Relaxed surfaces of Cu44Ag6Cs2K (P-3)

Miller indices refer to the conventional cell with roughly a = 5.0 Å, c = 40.6 Å. A slab's termination, or an adsorbate's site, needn't be the most stable one. Unless it was free, the lattice is the bulk crystal's, which may come from another functional.

A (10-10) slab (18 Ag, 6 Cs, 132 Cu and 3 K atoms), relaxed in r2SCAN with the first 53 atoms held:
159
Lattice="5.037 0 0 0 40.4933 0 0 0 28.7647" pbc="T T F"
Cu 1.259 0 12.555
Cu 3.778 0 12.555
Cu 1.26 6.208 12.558
Cu 3.775 6.208 12.554
Cu 1.258 34.285 12.552
Cu 3.781 34.285 12.556
Cu 2.518 4.137 13.282
Cu 5.036 4.141 13.283
Cu 0.056 10.312 13.278
Cu 2.518 10.407 13.282
Ag 4.153 12.698 13.315
Cs 2.518 24.634 13.282
Ag 0.789 27.795 13.26
Cu 0.011 32.212 13.275
Cu 2.518 32.236 13.282
Cu 0 38.424 13.283
Cu 2.518 38.423 13.282
Cu 1.259 2.069 14.009
Cu 3.778 2.069 14.01
Cu 1.271 8.281 14.016
Cu 3.777 8.281 13.996
Cu 3.802 30.181 13.959
Cu 1.258 36.352 14.009
Cu 3.778 36.352 14.01
Cu 1.291 30.181 14.056
Cu 0 0 14.736
Cu 2.518 0 14.736
Cu 0 6.217 14.736
Cu 2.521 6.208 14.734
Ag 1.673 12.698 14.682
K 0 20.247 14.736
Cu 0 34.276 14.736
Cu 2.516 34.285 14.739
Ag 3.364 27.795 14.791
Cu 3.746 10.312 15.417
Cu 1.259 4.141 15.463
Cu 3.779 4.141 15.463
Cu 1.235 10.312 15.514
Cu 1.259 32.212 15.477
Cu 3.766 32.212 15.457
Cu 1.259 38.424 15.463
Cu 3.778 38.424 15.463
Cu 0 2.069 16.19
Cu 2.518 2.07 16.19
Cu 2.518 8.257 16.19
Cu 5.026 8.281 16.197
Ag 4.248 12.698 16.213
Cs 2.518 15.859 16.19
Ag 0.884 27.795 16.158
Cu 2.518 30.086 16.19
Cu 4.981 30.181 16.194
Cu 0.001 36.352 16.19
Cu 2.518 36.356 16.19
Cs 0.204 30.066 6.407
Cu 1.262 6.137 8.291
Cu 3.779 6.132 8.289
Cu 1.331 34.304 8.261
Cu 3.85 34.306 8.261
Cu 1.26 40.466 8.294
Cu 3.78 40.467 8.294
Cu 0.002 4.114 8.921
Cu 2.519 4.115 8.923
Cu 0.095 32.31 8.922
Cu 2.618 32.278 8.867
Cu 0.002 38.437 8.915
Cu 2.52 38.438 8.914
Cu 0.016 10.317 9.029
Cu 2.584 10.263 9.03
Ag 1.44 12.546 9.228
Ag 2.941 28.039 9.217
Cu 1.26 2.083 9.587
Cu 3.78 2.084 9.587
Cu 3.808 8.233 9.577
Cu 1.278 8.251 9.572
Cu 1.43 30.279 9.603
Cu 1.264 36.401 9.572
Cu 3.781 36.4 9.573
Cu 3.945 30.305 9.658
Ag 3.982 12.547 10.324
Cu 0.001 0.031 10.384
Cu 2.519 0.034 10.384
Cu 0.007 6.206 10.381
Cu 2.524 6.213 10.383
Ag 0.494 27.979 10.4
Cu 0.029 34.366 10.377
Cu 2.549 34.35 10.368
K 2.439 20.38 10.844
Cu 1.262 4.126 11.1
Cu 3.78 4.125 11.1
Cu 1.262 10.301 11.094
Cu 1.289 32.266 11.087
Cu 3.812 32.271 11.103
Cu 1.261 38.427 11.094
Cu 3.777 38.428 11.093
Cu 3.786 10.199 11.181
Cs 4.739 15.82 11.188
Cu 0.001 2.07 11.817
Cu 2.52 2.07 11.817
Cu 0.02 8.229 11.825
Cu 2.508 8.249 11.829
Cu 0.042 30.16 11.844
Cu 2.515 30.249 11.829
Cu 2.518 36.366 11.814
Cu 5.036 36.374 11.817
Ag 1.631 12.747 11.962
Ag 3.294 27.834 11.996
Cu 1.259 6.189 16.929
Cu 3.782 6.189 16.933
Cu 1.257 34.302 16.926
Cu 3.771 34.31 16.918
Cu 1.259 40.489 16.927
Cu 3.777 40.489 16.926
Ag 1.744 12.642 17.468
Ag 3.404 27.737 17.514
Cu 2.508 10.226 17.642
Cu 4.982 10.323 17.628
Cu 2.527 32.272 17.64
Cu 5.014 32.292 17.643
Cu 2.517 38.435 17.648
Cu 5.035 38.434 17.648
Cu 0.001 4.121 17.65
Cu 2.519 4.128 17.653
Cs 0.324 24.681 18.291
Cu 1.251 30.307 18.276
Cu 1.259 2.025 18.362
Cu 3.777 2.026 18.362
Cu 1.209 8.191 18.374
Cu 3.734 8.191 18.384
Cu 3.774 30.191 18.364
Cu 1.256 36.344 18.36
Cu 3.773 36.346 18.36
K 2.603 20.117 18.628
Ag 4.547 12.508 19.071
Ag 1.048 27.969 19.149
Cu 2.516 6.144 19.175
Cu 5.035 6.132 19.161
Cu 2.508 34.304 19.159
Cu 5.022 34.311 19.16
Cu 2.518 40.468 19.162
Cu 5.036 40.469 19.163
Cu 1.259 4.106 19.831
Cu 3.777 4.107 19.833
Cu 1.073 10.202 19.812
Cu 1.231 32.292 19.825
Cu 3.76 32.271 19.83
Cu 1.258 38.433 19.823
Cu 3.777 38.433 19.823
Cu 3.588 10.217 19.859
Ag 2.096 12.471 20.244
Ag 3.592 27.993 20.243
Cu 5.021 30.222 20.431
Cu 2.453 30.279 20.433
Cu 2.519 2.079 20.455
Cu 5.036 2.08 20.456
Cu 2.383 8.222 20.517
Cu 4.905 8.196 20.493
Cu 2.517 36.408 20.454
Cu 5.036 36.411 20.455
Cs 4.743 10.917 22.936

A (01-11) slab (18 Ag, 6 Cs, 132 Cu and 3 K atoms), relaxed in r2SCAN with the first 59 atoms held:
159
Lattice="5.037 0 0 -2.5185 40.7276 0 0 0 29.3025" pbc="T T F"
Cu 1.259 8.622 12.318
Cu 3.789 8.624 12.338
Ag -1.635 28.255 12.378
Cu -1.256 34.789 12.438
Cu 1.258 34.788 12.435
Ag 4.192 13.086 12.527
Cu 0 38.982 12.718
Cu 2.518 38.981 12.717
Cu 1.26 2.447 12.997
Cu 3.777 2.447 12.997
Cu 0.002 6.639 13.274
Cu 2.518 6.649 13.275
Cu 0.011 32.804 13.376
Cu 2.518 32.829 13.38
Cu 1.228 10.793 13.513
Cu 3.753 10.803 13.61
Cs 0 16.391 13.688
Cu -1.259 36.999 13.663
Cu 1.258 36.999 13.662
Ag 0.789 28.412 13.834
Cu 0 0.467 13.941
Cu 2.518 0.467 13.941
Ag 1.729 13.25 14.049
Cu 1.26 4.663 14.221
Cu 3.777 4.663 14.22
Cs 2.518 25.271 14.194
Cu -1.235 30.859 14.273
Cu 1.291 30.869 14.369
Cu 0 8.833 14.503
Cu 2.507 8.858 14.507
Cu 0 35.013 14.607
Cu 2.516 35.023 14.609
Cu -1.259 39.215 14.886
Cu 1.259 39.215 14.885
Cu 0 2.681 15.165
Cu 2.519 2.68 15.165
Cu 1.26 6.874 15.448
Cu 3.775 6.873 15.444
Ag -1.673 28.576 15.356
Ag 4.153 13.407 15.505
Cu -1.271 33.038 15.545
Cu 1.259 33.04 15.564
Cu 0.056 11.031 15.724
Cu 2.518 11.126 15.718
Cu 0.001 37.233 15.83
Cu 2.518 37.237 15.83
Cu 1.259 0.701 16.11
Cu 3.778 0.701 16.11
K 0 21.065 16.11
Cu -0.001 4.896 16.39
Cu 2.518 4.892 16.39
Cu 2.518 31.003 16.502
Cu -0.056 31.098 16.495
Cu 1.271 9.091 16.675
Cu 3.777 9.089 16.655
Ag 0.884 28.722 16.715
Cu -1.26 35.256 16.772
Cu 1.262 35.256 16.775
Ag 1.673 13.553 16.864
Cs 0.443 29.578 6.887
Cu 0.001 38.504 8.484
Cu 2.518 38.505 8.484
Cu 1.26 1.971 8.746
Cu 3.778 1.971 8.745
Ag 2.193 12.473 8.69
Cu -0.005 6.137 9.028
Cu 2.514 6.143 9.03
Cu 0.19 32.444 9.095
Cu 2.716 32.42 9.066
Cs 3.822 15.843 9.151
Cu 3.665 10.249 9.256
Cu 1.147 10.251 9.324
Cu -1.26 36.554 9.322
Cu 1.261 36.554 9.321
Cu 0 0.005 9.541
Cu 2.518 0.004 9.542
Ag 3.084 28.214 9.626
Ag -0.359 12.564 9.737
Cu 1.257 4.181 9.826
Cu 3.774 4.181 9.826
Cu 1.53 30.502 9.923
Cu -1 30.513 9.976
Cu -0.064 8.336 10.124
Cu 2.463 8.344 10.132
Cu 0.001 34.614 10.216
Cu 2.52 34.6 10.203
Cu -1.26 38.788 10.559
Cu 1.26 38.788 10.559
Cu -0.001 2.233 10.827
Cu 2.518 2.233 10.828
Ag 0.68 28.294 10.941
Cu 1.242 6.401 11.115
Cu 3.761 6.404 11.117
Cu -1.192 32.639 11.212
Cu 1.326 32.636 11.203
Ag 1.747 13.296 11.305
Cu -0.039 10.581 11.426
Cu 2.515 10.637 11.393
Cu 0 36.777 11.492
Cu 2.519 36.768 11.49
Cu 1.259 0.243 11.765
Cu 3.778 0.242 11.765
K 2.413 20.516 11.901
Cu -0.006 4.421 12.049
Cu 2.513 4.423 12.051
Cu 0.08 30.596 12.175
Cu 2.554 30.671 12.164
Cu -0.001 39.453 17.064
Cu 2.518 39.453 17.065
Cu 1.258 2.902 17.339
Cu 3.778 2.899 17.34
Cu -0.001 7.077 17.618
Cu 2.518 7.067 17.615
Cu -0.02 33.323 17.717
Cu 2.528 33.302 17.715
Cu 3.766 11.154 17.867
Cu 1.257 11.227 17.952
Cu -1.261 37.479 17.997
Cu 1.257 37.481 17.997
Ag -1.634 28.82 18.064
Cu 0 0.903 18.284
Cu 2.517 0.905 18.284
Ag 4.188 13.564 18.417
Cs 2.884 16.804 18.497
Cu 1.259 5.071 18.571
Cu 3.777 5.068 18.569
Cu 1.25 31.429 18.568
Cu -1.261 31.34 18.667
Cu 0.015 9.21 18.857
Cu 2.535 9.178 18.854
Cu -0.007 35.485 18.938
Cu 2.513 35.478 18.936
Cs 0.267 25.856 19.174
Cu -1.26 39.664 19.281
Cu 1.257 39.664 19.281
Cu 0 3.107 19.561
Cu 2.518 3.108 19.564
Ag 1.598 13.556 19.595
Ag 1.063 29.192 19.685
Cu 3.78 7.243 19.85
Cu 1.255 7.253 19.861
K 2.529 21.416 20.047
Cu -1.278 33.537 19.961
Cu 1.229 33.554 19.952
Cu 2.629 11.32 20.082
Cu 0.047 11.42 20.073
Cu -0.001 37.717 20.163
Cu 2.518 37.715 20.161
Cu 1.259 1.146 20.37
Cu 3.777 1.146 20.368
Cu 0 5.293 20.667
Cu 2.517 5.297 20.665
Cu -0.015 31.54 20.722
Cu 2.453 31.593 20.713
Ag -1.433 29.305 20.764
Cu 1.301 9.461 20.941
Cu 3.842 9.423 20.954
Cu -1.261 35.773 21.009
Cu 1.258 35.777 21.011
